Relaxed structures from a DFT study of an ordered monolayer of the amine C18H39N (R-NH2 → RNH2*, R = octadecyl) on bare W(110)

They can include metastable forms, forms that only their symmetry keeps from distorting, and reference structures, such as a clean host or a free molecule. Many lattices were held, and may come from another functional. Learned potentials proposed many of the starting structures, and made any amorphous part.

A slab (18 C, 39 H, 1 N and 12 W atoms), relaxed in rev-vdW-DF2 with the first 6 atoms held:
70
Lattice="0.9126 5.1624 0 -3.6504 2.5812 0 0 0 54" pbc="T T F"
W -1.825 1.291 1
W -2.738 3.872 1
W 0 3.872 1
W 0 0 3.235
W -0.913 2.581 3.235
W -1.825 5.162 3.235
W -1.821 1.294 5.479
W -2.738 3.871 5.5
W -0.001 3.867 5.48
W 0.896 5.148 7.64
W -1.82 5.174 7.642
W -0.899 2.574 7.783
N -1.056 2.615 10.104
H -1.979 3.057 10.223
H -1.157 1.622 10.351
H 0.1 4.3 10.463
H -2.723 5.356 10.751
C -0.034 3.299 10.92
C -0.352 3.43 12.407
H -1.335 3.926 12.532
H -0.068 0.056 12.589
H -0.448 2.433 12.88
H -1.944 6.318 13.014
C 0.728 4.25 13.118
C 0.445 4.517 14.595
H -2.916 3.731 14.711
H -0.534 5.027 14.693
H 0.336 3.555 15.134
H -2.06 2.262 15.187
C -3.036 2.781 15.269
C -3.324 3.093 16.738
H -0.648 1.033 16.819
H -2.113 4.886 16.832
H -1.265 3.417 17.323
H -2.532 7.308 17.3
C -2.238 3.942 17.4
H 0.154 2.213 18.942
C -2.525 4.267 18.866
H -1.309 6.058 18.959
H -2.652 3.324 19.433
H -0.464 4.587 19.45
C -1.436 5.114 19.526
C -1.724 5.438 20.993
H -1.421 2.066 21.09
H -2.696 5.963 21.069
H -0.577 0.594 21.58
H -1.849 4.494 21.559
C -1.549 1.122 21.655
C -1.838 1.444 23.122
H -0.626 3.235 23.223
H -1.897 7.133 23.198
H 0.223 1.764 23.705
H -1.053 5.662 23.686
C -0.75 2.288 23.785
C -1.035 2.605 25.254
H -2.006 3.131 25.336
H 0.174 4.397 25.356
H -1.16 1.658 25.815
H -2.621 5.506 25.819
C 0.057 3.447 25.914
C -0.206 3.757 27.389
H 0.068 0.4 27.45
H -1.184 4.268 27.49
H -1.791 6.689 27.917
H -0.301 2.81 27.956
C -2.765 7.202 28.023
C 0.627 4.937 29.494
H -0.321 5.487 29.623
H -3.131 2.973 29.924
H 0.556 4.013 30.093

A slab (18 C, 39 H, 1 N and 12 W atoms), relaxed in rev-vdW-DF2 with the first 6 atoms held:
70
Lattice="0.9126 5.1624 0 -3.6504 2.5812 0 0 0 54" pbc="T T F"
W -1.825 1.291 1
W -2.738 3.872 1
W 0 3.872 1
W 0 0 3.235
W -0.913 2.581 3.235
W -1.825 5.162 3.235
W -2.735 3.875 5.482
W 0 3.872 5.5
W -0.915 6.451 5.479
W -3.643 2.582 7.647
W -0.926 2.556 7.639
W -1.832 5.162 7.781
N -1.848 4.988 10.102
H -1.956 3.965 10.182
H 0.202 5.133 10.444
H -2.746 5.41 10.372
H -1.627 1.43 10.803
C -0.733 5.493 10.922
C -0.762 5.082 12.393
H -0.799 3.975 12.467
H -3.181 2.686 12.594
H -1.684 5.453 12.883
C -0.44 0.44 13.132
H -0.423 1.548 13.08
H 0.533 4.054 14.646
C 0.559 5.161 14.594
H -1.851 2.747 14.737
H -0.338 5.509 15.142
H -2.721 4.199 15.242
C -2.745 3.091 15.295
C -2.627 2.653 16.755
H -1.734 6.708 16.809
H -0.472 2.829 16.871
H -3.517 2.995 17.318
C -1.361 3.169 17.439
H -1.343 4.277 17.386
H -1.248 1.622 18.95
C -1.229 2.73 18.897
H -2.724 5.493 19.007
H -2.117 3.07 19.465
H 0.051 4.354 19.534
C 0.037 3.246 19.579
C 0.171 2.797 21.034
H 0.16 1.689 21.076
H -1.326 5.566 21.148
H -0.72 3.126 21.604
C -2.216 5.896 21.719
H -2.205 7.004 21.679
H -2.092 4.334 23.214
C -2.083 5.442 23.173
H 0.071 5.639 23.291
H -2.975 5.77 23.743
H -1.73 1.91 23.819
C -0.822 5.964 23.86
C -0.69 5.512 25.315
H -3.102 3.137 25.436
H -0.691 4.405 25.356
H -1.585 5.834 25.881
C -0.346 0.881 26.003
H -0.345 1.988 25.955
C -0.21 0.44 27.46
H 0.719 4.495 27.512
H -1.716 3.267 27.574
H -0.196 5.916 28.026
C -2.612 3.58 28.143
H -2.634 4.685 28.086
C -2.477 3.147 29.601
H -2.434 2.048 29.688
H -1.563 3.555 30.062
H -3.338 3.494 30.198

A slab (18 C, 39 H, 1 N and 12 W atoms), relaxed in rev-vdW-DF2 with the first 6 atoms held:
70
Lattice="0.9126 5.1624 0 -3.6504 2.5812 0 0 0 54" pbc="T T F"
W -1.825 1.291 1
W -2.738 3.872 1
W 0 3.872 1
W 0 0 3.235
W -0.913 2.581 3.235
W -1.825 5.162 3.235
W -2.733 3.876 5.481
W 0 3.872 5.501
W -0.913 6.449 5.48
W 0.002 0.014 7.644
W -0.934 2.567 7.64
W -1.805 5.155 7.786
N -2.059 5.176 10.087
H -2.951 5.685 10.175
H -2.258 4.182 10.261
H -1.696 1.562 10.642
H -0.135 5.104 10.898
C -1.048 5.718 11.017
H -2.77 4.011 12.527
C -1.499 5.774 12.476
H -2.341 6.488 12.57
H -1.085 3.701 12.968
C -1.91 4.432 13.086
H -0.672 6.207 13.072
C -2.287 4.556 14.564
H -3.557 2.804 14.658
H -3.109 5.292 14.667
H -1.883 2.505 15.132
H -1.433 4.987 15.123
C -2.707 3.241 15.218
C -3.097 3.398 16.688
H -0.263 1.562 16.773
H 0.176 4.243 16.785
H -2.244 3.827 17.251
H -1.807 6.51 17.274
C -2.623 7.254 17.35
C 0.628 4.841 18.816
H -0.653 3.098 18.916
H -0.192 5.582 18.891
H -3.087 2.695 19.38
H -2.636 5.376 19.41
C 0.193 3.536 19.482
C -0.212 3.704 20.946
H -1.482 1.953 21.041
H -1.036 4.441 21.017
H 0.185 1.661 21.544
H 0.632 4.144 21.513
C -0.642 2.396 21.611
C -1.054 2.561 23.074
H -1.878 3.298 23.142
H -1.418 5.977 23.164
H -0.213 3.001 23.645
H -0.664 0.514 23.661
C -1.487 1.252 23.734
C -1.894 1.414 25.198
H -2.717 2.153 25.272
H -2.266 4.838 25.289
H -1.05 1.851 25.767
H -0.597 4.524 25.768
C -1.415 5.266 25.855
C -1.811 5.41 27.326
H -3.132 3.701 27.367
H -2.612 6.17 27.421
H -1.478 3.342 27.856
H -0.952 5.805 27.904
C -2.281 4.097 27.953
C -2.686 4.236 29.418
H 0.133 2.37 29.535
H -3.011 3.273 29.843
H -1.845 4.605 30.029

A slab (36 C, 78 H, 2 N and 28 W atoms), relaxed in rev-vdW-DF2 with the first 14 atoms held:
144
Lattice="-9.1259 2.5812 0 -0.9126 -5.1624 0 0 0 54" pbc="T T F"
W -2.738 -3.872 1
W -9.126 -1.291 1
W -6.388 -1.291 1
W -3.65 -1.291 1
W -0.913 -1.291 1
W -7.301 1.291 1
W -4.563 1.291 1
W -7.301 -2.581 3.235
W -4.563 -2.581 3.235
W -1.825 -2.581 3.235
W -8.213 0 3.235
W -5.476 0 3.235
W -2.738 0 3.235
W 0 0 3.235
W -5.475 -3.869 5.48
W -2.749 -3.867 5.491
W -9.128 -1.289 5.485
W -6.39 -1.291 5.498
W -3.649 -1.295 5.483
W -0.9 -1.294 5.492
W -7.303 1.286 5.486
W -7.314 -2.588 7.644
W -5.459 0.016 7.631
W -0.917 -5.152 7.659
W -1.823 -2.58 7.653
W -2.722 -0.005 7.653
W -4.573 -2.59 7.775
W -8.214 0 7.788
N -4.488 -2.392 10.072
H -3.673 -1.76 10.093
N -8.077 0.047 10.109
H -7.098 0.35 10.162
H -5.311 -1.818 10.293
H -8.108 -0.945 10.375
H -0.191 -0.862 10.413
H -5.087 0.451 10.527
H -3.616 -4.209 10.633
H -1.419 -3.097 10.771
C -8.925 0.873 11.01
C -4.329 -3.478 11.063
C -4.719 0.988 11.427
C -0.944 -2.525 11.595
H -6.408 -3.425 11.687
H -8.302 1.288 11.828
H -3.879 -3.065 11.985
H -1.713 -1.826 11.976
H -6.198 -1.282 12.295
H -3.736 -0.714 12.324
H -8.886 -1.605 12.367
C -4.499 0.04 12.604
H -1.253 0.312 12.562
C -9.643 -0.882 12.731
C -5.75 -0.677 13.108
C -1.688 -4.23 13.344
H -6.521 0.069 13.385
H -4.055 0.606 13.446
H -9.139 -0.29 13.521
H -2.462 -3.506 13.668
H -7.091 -2.955 14.048
H -4.654 -2.296 14.031
H -8.754 1.903 14.236
C -5.446 -1.572 14.31
H -2.062 -1.324 14.32
C -0.405 0.051 14.536
C -6.652 -2.333 14.853
H -7.444 -1.615 15.142
H -5.009 -0.954 15.119
C -1.61 -0.694 15.111
H -0.857 -4.488 15.328
H -2.392 0.039 15.392
H -7.021 0.543 15.808
H -4.594 1.235 15.764
H -0.491 -2.292 16.049
C -6.305 -3.215 16.052
H -2.924 -2.951 16.072
C -1.281 -1.565 16.322
C -6.585 1.173 16.608
H -5.868 -2.588 16.853
C -2.493 -2.317 16.871
H -7.384 1.885 16.894
H -3.286 -1.59 17.137
H -0.845 -0.936 17.123
H -5.435 -0.413 17.529
H -7.862 -1.107 17.561
H -1.372 -3.903 17.823
C -6.236 0.299 17.811
H -2.889 0.58 17.833
C -2.171 -3.183 18.088
C -7.432 -0.475 18.363
C -3.379 -3.943 18.632
H -8.233 0.238 18.642
H -5.805 0.93 18.612
H -4.179 -3.223 18.894
H -1.746 -2.547 18.889
H -8.719 -2.753 19.315
H -6.291 -2.061 19.295
C -7.093 -1.347 19.57
H -3.76 -1.052 19.602
H -1.335 -0.356 19.591
C -2.139 0.359 19.852
C -8.293 -2.118 20.117
H -9.094 -1.404 20.39
H -6.666 -0.715 20.372
C -3.341 -0.408 20.399
H -2.632 -4.162 20.652
H -4.147 0.308 20.659
H -8.664 0.762 21.08
H -6.24 1.462 21.056
C -7.956 -2.987 21.328
H -4.621 -2.686 21.383
H -2.202 -1.974 21.364
C -3.009 -1.261 21.622
C -8.242 1.404 21.878
H -7.531 -2.351 22.128
H -9.046 2.117 22.145
C -4.208 -2.031 22.174
H -5.018 -1.317 22.424
H -2.593 -0.613 22.418
H -7.095 -0.165 22.828
H -9.511 -0.881 22.872
C -7.899 0.548 23.096
H -3.065 -3.582 23.159
H -4.561 0.852 23.194
C -3.874 -2.867 23.408
C -9.092 -0.224 23.659
H -0.775 -2.095 23.918
H -7.475 1.192 23.889
C -5.072 -3.631 23.97
H -5.889 -2.917 24.193
H -3.459 -2.208 24.195
H -7.932 -1.768 24.628
H -0.338 0.087 24.678
C -8.744 -1.063 24.889
H -5.46 -0.715 25.042
H -3.024 0.014 25.009
C -3.837 0.731 25.231
C -0.814 -4.415 25.445
H -8.329 -0.402 25.673
H -1.608 -3.726 25.777
C -5.047 -0.016 25.788
H -4.347 -3.747 26.001
H -5.853 0.686 26.06
H -9.657 -2.461 26.306
H -4.792 -0.597 26.688

A slab (36 C, 78 H, 2 N and 28 W atoms), relaxed in rev-vdW-DF2 with the first 14 atoms held:
144
Lattice="4.563 10.3248 0 -3.6504 2.5812 0 0 0 54" pbc="T T F"
W -1.825 1.291 1
W -2.738 3.872 1
W 0 3.872 1
W -0.913 6.453 1
W 1.825 6.453 1
W 0.913 9.034 1
W 3.65 9.034 1
W 0 0 3.235
W -0.913 2.581 3.235
W -1.825 5.162 3.235
W 0.913 5.162 3.235
W 0 7.744 3.235
W 2.738 7.744 3.235
W 1.825 10.325 3.235
W -1.825 1.292 5.508
W -2.742 3.866 5.481
W 0.003 3.873 5.479
W -0.914 6.449 5.498
W 1.825 6.45 5.477
W 0.913 9.034 5.476
W 3.653 9.037 5.49
W -0.912 2.593 7.648
W -1.854 5.134 7.633
W 0.017 7.773 7.637
W 2.74 7.742 7.66
W 1.807 10.286 7.653
W 0.923 5.163 7.768
W 4.561 10.321 7.813
H -0.113 4.561 10.106
N 0.73 5.151 10.059
N 4.44 10.132 10.135
H 0.508 11.722 10.144
H 0.235 7.197 10.186
H 1.512 4.58 10.4
H 3.605 10.672 10.398
H -1.712 2.605 10.481
H 2.67 6.902 10.71
C 0.589 6.389 10.863
H 0.893 2.201 11.019
C -2.649 2.639 11.075
C 1.9 6.803 11.503
H -0.175 6.245 11.649
H 1.601 8.94 11.56
C -2.766 3.98 11.787
H 1.957 12.152 11.829
H 2.243 6.001 12.188
H -0.094 1.46 12.302
H -0.667 4.18 12.287
C 1.757 8.109 12.279
H 0.228 11.021 12.564
C -1.644 4.195 12.805
H -1.912 6.346 12.914
H 0.845 8.071 12.906
C 2.956 8.397 13.175
H 2.701 10.541 13.301
H -1.615 3.341 13.51
C -1.778 5.492 13.608
H 0.344 5.796 13.912
H 3.1 7.544 13.869
C 2.812 9.679 13.989
H 0.946 2.875 14.212
H 1.274 12.546 14.354
C -0.581 5.764 14.52
H -0.842 7.909 14.627
H 1.871 9.639 14.571
C 3.982 9.932 14.934
H -0.844 1.749 15.058
H -0.45 4.912 15.217
C -0.702 7.059 15.324
H 1.422 7.384 15.599
H 0.437 11.652 15.624
C -0.723 0.89 15.748
H -1.619 7.025 15.942
H -2.259 3.773 16.079
C 0.506 7.335 16.22
H 2.906 11.175 16.341
H 0.235 9.477 16.356
C 0.46 1.153 16.676
H 0.185 3.294 16.797
H 0.656 6.477 16.906
C 0.378 8.617 17.041
H 2.498 8.949 17.332
H -3.066 2.875 17.365
C 0.323 2.438 17.488
H -0.542 8.57 17.655
H -1.211 5.348 17.787
C 1.579 8.886 17.947
H -0.602 2.393 18.095
H 1.289 11.025 18.109
C -2.132 5.292 18.398
H 1.219 4.849 18.537
H 1.73 8.021 18.622
C 1.44 10.158 18.783
H -1.986 4.432 19.082
H 3.559 10.492 19.072
C 1.376 3.99 19.22
H 0.522 10.096 19.398
H -0.158 6.922 19.501
C 2.642 10.426 19.688
H 0.459 3.93 19.838
H -2.213 2.238 19.864
C -1.073 6.852 20.12
H 2.271 6.407 20.276
H 2.796 9.556 20.358
C 2.505 11.692 20.532
H 0.062 1.699 20.813
H -0.912 5.989 20.796
C 2.427 5.543 20.953
H 1.59 11.625 21.151
H 0.892 8.471 21.256
C -0.852 1.629 21.433
H -1.135 3.767 21.625
H 1.507 5.474 21.565
C -0.03 8.403 21.864
H 3.339 7.96 22.014
H -0.697 0.755 22.096
C -0.983 2.89 22.286
H 0.122 7.538 22.541
H 1.136 3.22 22.566
C -0.187 9.675 22.695
H -1.898 2.822 22.905
H 1.926 9.972 23.06
C 0.224 3.14 23.189
H 2.526 7.038 23.279
H -0.084 5.271 23.407
C 0.984 9.939 23.641
H 0.728 12.08 23.737
H 0.384 2.259 23.841
C 0.092 4.391 24.057
H -1.437 7.298 24.295
H 1.09 9.087 24.34
C 0.839 11.234 24.442
H -0.81 4.303 24.694
H -1.595 1.211 24.827
C 1.315 4.652 24.936
H 3.549 8.619 25.022
H 1.043 6.807 25.146
C 2.015 11.501 25.381
H 1.479 3.78 25.596
C 1.198 5.919 25.782
H -2.664 2.135 25.912
H 2.103 10.706 26.141
H 2.106 6.091 26.381
H 0.343 5.86 26.477

A slab (36 C, 78 H, 2 N and 28 W atoms), relaxed in rev-vdW-DF2 with the first 14 atoms held:
144
Lattice="0 7.7436 0 -6.3882 2.5812 0 0 0 54" pbc="T T F"
W -1.825 1.291 1
W -5.476 3.872 1
W -2.738 3.872 1
W 0 3.872 1
W -3.65 6.453 1
W -0.913 6.453 1
W -4.563 9.034 1
W 0 0 3.235
W -3.65 2.581 3.235
W -0.913 2.581 3.235
W -4.563 5.162 3.235
W -1.825 5.162 3.235
W -5.476 7.744 3.235
W -2.738 7.744 3.235
W -1.839 1.304 5.488
W -5.465 3.859 5.487
W -2.736 3.874 5.496
W -0.011 3.888 5.491
W -3.64 6.439 5.492
W -0.91 6.451 5.487
W -4.561 9.039 5.488
W -0.906 2.573 7.644
W -4.573 5.169 7.638
W -2.739 7.74 7.642
W -0.012 7.742 7.64
W -5.468 7.739 7.658
W -3.659 2.578 7.784
W -1.81 5.17 7.789
N -3.835 2.443 10.112
N -1.874 5.117 10.084
H -2.883 5.235 10.245
H -4.106 9.192 10.169
H -5.799 3.09 10.299
H -1.631 4.132 10.253
H -2.902 2.515 10.537
H -4.63 4.354 10.507
H -1.215 7.021 10.623
C -4.829 3.301 10.787
H -0.039 5.712 10.866
C -1.102 5.987 10.996
H -3.678 6.226 12.076
H -0.636 1.192 12.165
C -4.962 3.161 12.299
H -5.913 5.09 12.537
C -1.554 5.872 12.452
H -2.752 7.668 12.493
H -5.141 2.102 12.568
H -1.64 4.802 12.73
C -2.874 6.595 12.744
H -4.025 3.462 12.809
C -6.133 4.03 12.773
H -0.769 6.292 13.107
H -2.163 1.902 13.941
H -5.382 7.03 13.875
C -3.318 6.46 14.201
C -0.104 1.319 14.251
H -4.325 8.367 14.348
H -1.104 3.229 14.435
H -3.522 5.394 14.425
H -0.306 0.257 14.491
C -1.326 2.161 14.622
C -4.546 7.3 14.55
H -5.63 4.196 14.879
H -2.48 6.752 14.865
H -3.825 2.633 15.714
H -0.641 5.228 15.684
C -4.994 7.144 16.004
C -1.789 1.989 16.067
H -2.037 0.925 16.249
H -2.739 3.923 16.249
H -5.245 6.084 16.2
H -5.923 9.087 16.207
C -2.996 2.859 16.416
C -6.189 8.024 16.373
H -4.145 7.382 16.675
H -0.954 2.228 16.753
H -5.509 3.361 17.505
H -2.295 5.953 17.485
C -0.272 5.26 17.816
C -3.486 2.677 17.852
H -3.759 1.616 18.016
H -0.545 4.2 17.982
H -4.4 4.629 18.044
H -1.18 7.213 18.029
C -4.676 3.568 18.205
C -1.458 6.152 18.183
H -5.819 8.05 18.506
H -2.653 2.887 18.551
H -0.798 1.497 19.303
H -3.965 6.658 19.286
C -5.164 3.385 19.641
C -1.944 5.96 19.62
H -5.443 2.325 19.802
H -2.223 4.9 19.775
H -6.07 5.34 19.844
H -2.847 7.915 19.833
C -6.349 4.279 20.002
C -3.128 6.854 19.986
H -4.328 3.587 20.339
H -1.107 6.158 20.318
H -2.468 2.204 21.105
H -5.637 7.354 21.093
C -0.446 1.511 21.439
C -3.614 6.661 21.422
H -0.724 0.45 21.597
H -1.353 3.465 21.645
H -3.892 5.6 21.575
H -4.521 8.614 21.635
C -1.631 2.404 21.802
C -4.799 7.553 21.79
H -5.997 4.293 22.135
H -2.777 6.858 22.12
H -4.14 2.903 22.902
H -0.919 5.462 22.899
C -2.118 2.217 23.24
C -5.282 7.361 23.228
H -2.398 1.157 23.397
H -3.025 4.171 23.424
H -5.558 6.3 23.382
H -6.194 9.312 23.428
C -3.303 3.113 23.597
C -0.08 5.67 23.593
H -1.283 2.417 23.938
H -4.445 7.561 23.925
H -5.807 3.628 24.667
H -2.584 6.166 24.674
C -3.793 2.95 25.036
C -0.566 5.493 25.032
H -4.073 1.893 25.213
H -0.842 4.434 25.201
H -4.702 4.905 25.183
H -1.481 7.444 25.191
C -4.982 3.852 25.369
C -1.757 6.389 25.374
H -2.96 3.163 25.734
H -6.12 8.284 25.731
C -5.48 3.701 26.806
C -2.248 6.23 26.812
H -5.771 2.66 27.018
H -6.357 4.34 27
H -2.533 5.187 27.022
H -3.126 6.864 27.013
H -4.697 3.98 27.529
H -1.463 6.509 27.534

A slab (18 C, 39 H, 1 N and 16 W atoms), relaxed in rev-vdW-DF2 with the first 8 atoms held:
74
Lattice="-5.4756 0 0 -0.9126 -5.1624 0 0 0 54" pbc="T T F"
W -5.476 -3.872 1
W -2.738 -3.872 1
W -3.65 -1.291 1
W -0.913 -1.291 1
W -4.563 -2.581 3.235
W -1.825 -2.581 3.235
W -2.738 0 3.235
W 0 0 3.235
W -5.472 -3.873 5.485
W -2.724 -3.877 5.489
W -3.666 -1.286 5.49
W -0.913 -1.287 5.482
W -3.655 -5.155 7.642
W -1.831 -2.564 7.634
W -4.551 -2.582 7.66
W -5.47 -0.009 7.784
N -1.031 -4.93 10.074
H -1.729 -4.171 10.106
H -5.598 -4.506 10.308
H -4.71 -2.445 10.379
H -1.391 -1.31 10.688
C -0.478 -0.81 11.066
C -4.845 -1.826 11.293
H -3.877 -1.308 11.433
H -4.02 -4.458 11.906
H -0.726 -0.324 12.029
H -0.66 -3.184 12.386
C -5.144 -2.702 12.51
C -4.095 -3.78 12.78
H -3.097 -3.308 12.874
H -5.238 -2.06 13.408
H -2.48 -1.249 13.483
H -5.421 -5.015 13.962
C -4.404 -4.583 14.045
C -2.495 -0.541 14.334
H -1.473 -0.117 14.393
H -4.442 -3.894 14.91
H -1.838 -3.155 15.038
H -3.823 -1.709 15.583
C -2.793 -1.304 15.624
C -1.811 -2.445 15.887
H -0.779 -2.042 15.907
H -2.781 -0.602 16.479
H -1.142 -5.055 16.584
H -3.113 -3.596 17.177
C -2.079 -3.199 17.188
C -1.098 -4.345 17.433
H -5.54 -3.946 17.437
H -2.039 -2.492 18.039
H -4.987 -1.794 18.133
C -1.352 -5.096 18.739
H -1.475 -0.329 18.74
C -4.935 -1.082 18.98
H -3.9 -0.685 18.977
H -1.303 -4.387 19.587
H -4.26 -3.693 19.703
H -0.746 -2.221 20.295
C -5.186 -1.826 20.29
C -4.206 -2.971 20.54
H -3.171 -2.575 20.529
H -5.137 -1.111 21.133
H -2.611 -0.413 21.297
H -5.484 -4.103 21.871
C -4.451 -3.702 21.86
C -3.466 -4.839 22.122
H -2.431 -4.442 22.099
H -4.402 -2.977 22.695
H -1.824 -2.267 22.904
H -3.819 -0.787 23.475
C -2.788 -0.387 23.455
C -1.791 -1.517 23.712
H -0.76 -1.127 23.757
H -3.646 -4.809 24.274
H -1.994 -2.036 24.662

A slab (18 C, 39 H, 1 N and 16 W atoms), relaxed in rev-vdW-DF2 with the first 8 atoms held:
74
Lattice="5.4756 0 0 -1.8252 5.1624 0 0 0 54" pbc="T T F"
W 0.913 1.291 1
W 3.65 1.291 1
W 0 3.872 1
W 2.738 3.872 1
W 0 0 3.235
W 2.738 0 3.235
W -0.913 2.581 3.235
W 1.825 2.581 3.235
W 0.928 1.28 5.499
W 3.654 1.295 5.487
W -0.003 3.866 5.481
W 2.723 3.883 5.497
W 0.011 0.005 7.638
W 1.83 2.588 7.641
W -0.906 2.586 7.658
W 0.911 5.158 7.81
N 2.843 0.134 10.097
H 3.709 0.687 10.162
H 2.069 0.767 10.34
H 1.603 3.323 10.506
H -0.903 3.385 10.526
C 1.059 4.137 11.025
C -0.332 3.677 11.432
H 0.161 1.633 11.931
H 1.638 4.407 11.929
H -0.881 4.529 11.884
H 3.154 1.849 12.239
C -0.269 2.525 12.433
C 3.852 2.16 13.04
H 0.433 2.781 13.252
H 3.4 3.064 13.494
H 4.469 0.181 13.667
H 1.949 0.276 13.82
C 3.949 1.06 14.098
C 2.594 0.622 14.652
H 4.593 1.408 14.929
H 2.075 1.5 15.087
H 1.393 3.808 15.271
H -1.122 3.892 15.433
C 0.874 4.685 15.707
C -0.48 4.246 16.263
H 1.519 5.031 16.538
H -1.002 5.125 16.691
H 0.154 2.278 16.905
H 3.11 2.35 17.041
C -0.376 3.155 17.328
C 3.743 2.712 17.875
H 0.259 3.514 18.162
H 3.212 3.59 18.294
H 4.38 0.749 18.529
H 1.857 0.816 18.652
C 3.845 1.626 18.946
C 2.487 1.18 19.488
H 4.474 1.99 19.781
H 1.953 2.059 19.903
H 1.297 4.381 20.147
H -1.226 4.449 20.273
C 2.587 0.097 20.561
C -0.596 4.817 21.106
H 3.216 0.464 21.395
H 0.696 0.535 21.517
H 0.03 2.854 21.769
H 2.979 2.955 21.908
C -0.496 3.738 22.184
C 3.622 3.307 22.739
H 0.141 4.104 23.012
H 3.104 4.189 23.166
H 4.231 1.334 23.379
H 1.693 1.432 23.536
C 3.713 2.214 23.805
C 2.346 1.797 24.347
H 4.353 2.568 24.635
H 1.832 2.65 24.821
H 2.43 0.996 25.098

A slab (18 C, 39 H, 1 N and 16 W atoms), relaxed in rev-vdW-DF2 with the first 8 atoms held:
74
Lattice="3.6504 5.1624 0 -3.6504 2.5812 0 0 0 54" pbc="T T F"
W -1.825 1.291 1
W 0.913 1.291 1
W 0 3.872 1
W 2.738 3.872 1
W 0 0 3.235
W -0.913 2.581 3.235
W 1.825 2.581 3.235
W 0.913 5.162 3.235
W -1.824 1.292 5.484
W -2.735 3.874 5.506
W 0 3.871 5.49
W 2.739 3.874 5.485
W 1.845 2.617 7.646
W 3.64 5.15 7.648
W 0.914 5.17 7.665
W -0.91 2.578 7.793
N -0.883 2.749 10.085
H -0.628 3.745 10.136
H -2.967 2.609 10.324
H -0.058 2.223 10.401
H 1.647 5.486 10.603
C -2.059 2.45 10.942
C 1.604 6.187 11.464
H -0.53 5.96 11.688
H -2.091 3.158 11.793
H -1.126 0.856 12.058
H 0.476 3.739 12.293
C 0.376 5.903 12.326
C 0.425 4.555 13.041
H 0.267 6.704 13.085
H -1.707 4.463 13.401
H 1.363 4.48 13.624
H -0.744 2.167 13.866
C -0.767 4.33 13.97
C -0.771 2.958 14.642
H -0.778 5.12 14.747
H -2.908 2.849 14.964
H 0.161 2.835 15.227
H 1.699 5.733 15.468
C -1.977 2.733 15.553
C 1.672 6.53 16.237
H -2.008 3.529 16.323
H -0.465 6.431 16.569
H -1.046 1.251 16.823
H 0.49 4.149 17.066
C 0.468 6.311 17.153
C 0.464 4.945 17.837
H 0.444 7.107 17.924
H -1.673 4.846 18.169
H 1.397 4.826 18.422
H -0.721 2.563 18.663
C -0.74 4.725 18.753
C -0.743 3.358 19.435
H -0.763 5.52 19.525
H -2.88 3.255 19.771
H 0.19 3.238 20.018
H 1.72 6.138 20.269
C -1.945 3.137 20.353
C -1.942 1.772 21.039
H -1.968 3.933 21.123
H -0.424 6.829 21.402
H -1.001 1.651 21.609
H 0.577 4.554 21.9
C 0.518 6.715 21.973
H -3.146 2.352 22.74
C 0.532 5.353 22.666
H -1.603 5.228 22.982
H 1.461 5.255 23.259
H -0.636 2.932 23.492
C -0.675 5.112 23.572
C -0.662 3.739 24.244
H -0.711 5.902 24.346
H -1.556 3.585 24.87
H 0.224 3.619 24.888
